Relaxed point defects in AsPd30Zn4 (Pmmm)

Each is one defect in a periodic cell, named by the atoms that it adds and removes. Nearby atoms may have rearranged, and its site needn't be the most stable one. Unless it was free, the lattice is the bulk crystal's, which may come from another functional.

One interstitial C atom (As4CPd120Zn16, net moment 3.1 μB), relaxed in r2SCAN with the lattice free:
141
Lattice="-7.8385 0 0 19.5963 -7.8111 0 -19.5963 0 34.1109" pbc="T T T"
As 3.922 -3.905 0.034
As 7.837 -3.905 0.034
As -7.84 -0.001 0.034
As -3.917 -0.001 0.034
Pd 7.839 -5.859 1.539
Pd 11.758 -5.859 1.539
Pd 1.96 -3.904 1.539
Pd 5.88 -3.905 1.542
Pd -0.002 -1.953 1.542
Pd 3.922 -1.953 1.542
Pd -5.878 -0.003 1.539
Pd -1.959 -0.002 1.542
Pd 5.88 -5.859 3.595
Pd 9.799 -5.858 3.595
Pd 0.001 -3.907 3.555
Pd 3.92 -3.907 3.555
Pd -1.959 -1.953 3.6
Pd 1.96 -1.953 3.597
Pd -7.838 0 3.555
Pd -3.919 0 3.555
Pd 1.96 -3.906 5.545
Pd 5.88 -3.906 5.544
Pd -9.797 0 5.544
Pd -5.878 0 5.545
Pd 3.92 -5.859 5.556
Pd 7.839 -5.859 5.556
Pd -3.919 -1.953 5.558
Pd 0.001 -1.953 5.558
Pd 5.88 -5.859 7.428
Pd 9.799 -5.858 7.428
Zn 0 -3.906 7.419
Zn 3.92 -3.906 7.419
Pd -5.878 -1.953 7.429
Pd -1.959 -1.953 7.428
Zn -11.757 0 7.419
Zn -7.838 0 7.419
Pd 3.92 -5.859 9.304
Pd 7.839 -5.859 9.304
Pd -1.959 -3.906 9.314
Pd 1.96 -3.906 9.314
Pd -7.838 -1.953 9.304
Pd -3.919 -1.953 9.304
Pd -9.797 0 9.314
Pd -5.878 0 9.314
Pd 1.96 -5.859 11.287
Pd 5.88 -5.859 11.287
Pd -3.919 -3.906 11.296
Pd 0.001 -3.906 11.296
Pd -5.878 -1.953 11.286
Pd -1.959 -1.953 11.286
Pd -11.757 0 11.296
Pd -7.838 0 11.296
Zn 0.001 -5.859 13.174
Zn 3.92 -5.859 13.174
Pd -1.959 -3.906 13.177
Pd 1.96 -3.906 13.177
Zn -7.838 -1.953 13.174
Zn -3.919 -1.953 13.174
Pd -13.717 0 13.177
Pd -9.797 -0.001 13.177
Pd 1.96 -5.859 15.06
Pd 5.88 -5.858 15.06
Pd -3.919 -3.906 15.051
Pd 0.001 -3.906 15.051
Pd -9.797 -1.953 15.059
Pd -5.878 -1.953 15.058
Pd -15.676 0 15.051
Pd -11.757 0 15.051
Pd 0.001 -5.859 17.03
Pd 3.92 -5.859 17.03
Pd -5.878 -3.906 17.03
Pd -1.959 -3.905 17.031
Pd -11.758 -1.953 17.03
Pd -7.837 -1.953 17.03
Pd -13.717 -0.001 17.03
Pd -9.797 -0.002 17.031
Pd -1.959 -5.857 19
Pd 1.96 -5.861 19
Pd -7.837 -3.907 19.009
Pd -3.919 -3.907 19.009
Pd -13.717 -1.953 19.003
Pd -9.797 -1.953 19.002
Pd -15.675 0 19.009
Pd -11.758 0 19.009
Pd 5.88 -7.807 20.881
Zn -3.919 -5.859 20.887
Zn 0.001 -5.859 20.887
Pd -9.797 -3.906 20.881
Pd -5.878 -3.91 20.881
Zn -11.76 -1.953 20.885
Zn -7.834 -1.953 20.885
Pd -17.636 0 20.881
Pd -5.878 -5.864 22.769
Pd -1.959 -5.854 22.769
Pd -7.835 -3.906 22.766
Pd -3.921 -3.906 22.766
Pd -13.717 -1.953 22.764
Pd -9.797 -1.953 22.757
Pd -19.598 -0.001 22.766
Pd -15.674 -0.001 22.766
Pd -1.959 -7.806 24.746
Pd -9.797 -3.899 24.738
Pd -5.878 -3.912 24.746
Pd -15.675 -1.953 24.747
Pd -11.758 -1.953 24.747
Pd -17.636 -0.008 24.738
Pd -3.919 -5.859 24.758
Pd 0.001 -5.859 24.758
Zn 0.033 -7.789 26.644
Zn 3.887 -7.789 26.644
Zn -11.725 -3.929 26.644
Zn -7.87 -3.929 26.644
Pd -17.636 -1.953 26.645
Pd -13.717 -1.953 26.633
Pd -5.878 -5.866 26.65
Pd -1.959 -5.851 26.65
Pd -1.959 -7.764 28.589
Pd 1.96 -7.799 28.575
Pd -7.838 -5.859 28.561
Pd -3.919 -5.859 28.561
Pd -13.717 -3.953 28.589
Pd -9.797 -3.919 28.575
Pd -15.728 -1.953 28.59
Pd -11.706 -1.953 28.59
C -13.717 -1.953 28.668
Pd -3.95 -7.782 30.619
Pd 0.032 -7.782 30.619
Pd -9.797 -5.865 30.565
Pd -5.878 -5.853 30.565
Pd -11.725 -3.936 30.619
Pd -7.869 -3.936 30.619
Pd -17.636 -1.953 30.581
Pd -13.717 -1.953 30.649
Pd -5.878 -7.804 32.643
Pd -1.959 -7.8 32.636
Pd -11.757 -5.859 32.639
Pd -7.838 -5.859 32.639
Pd -13.717 -3.918 32.636
Pd -9.797 -3.914 32.643
Pd -19.58 -1.953 32.639
Pd -15.691 -1.953 32.639
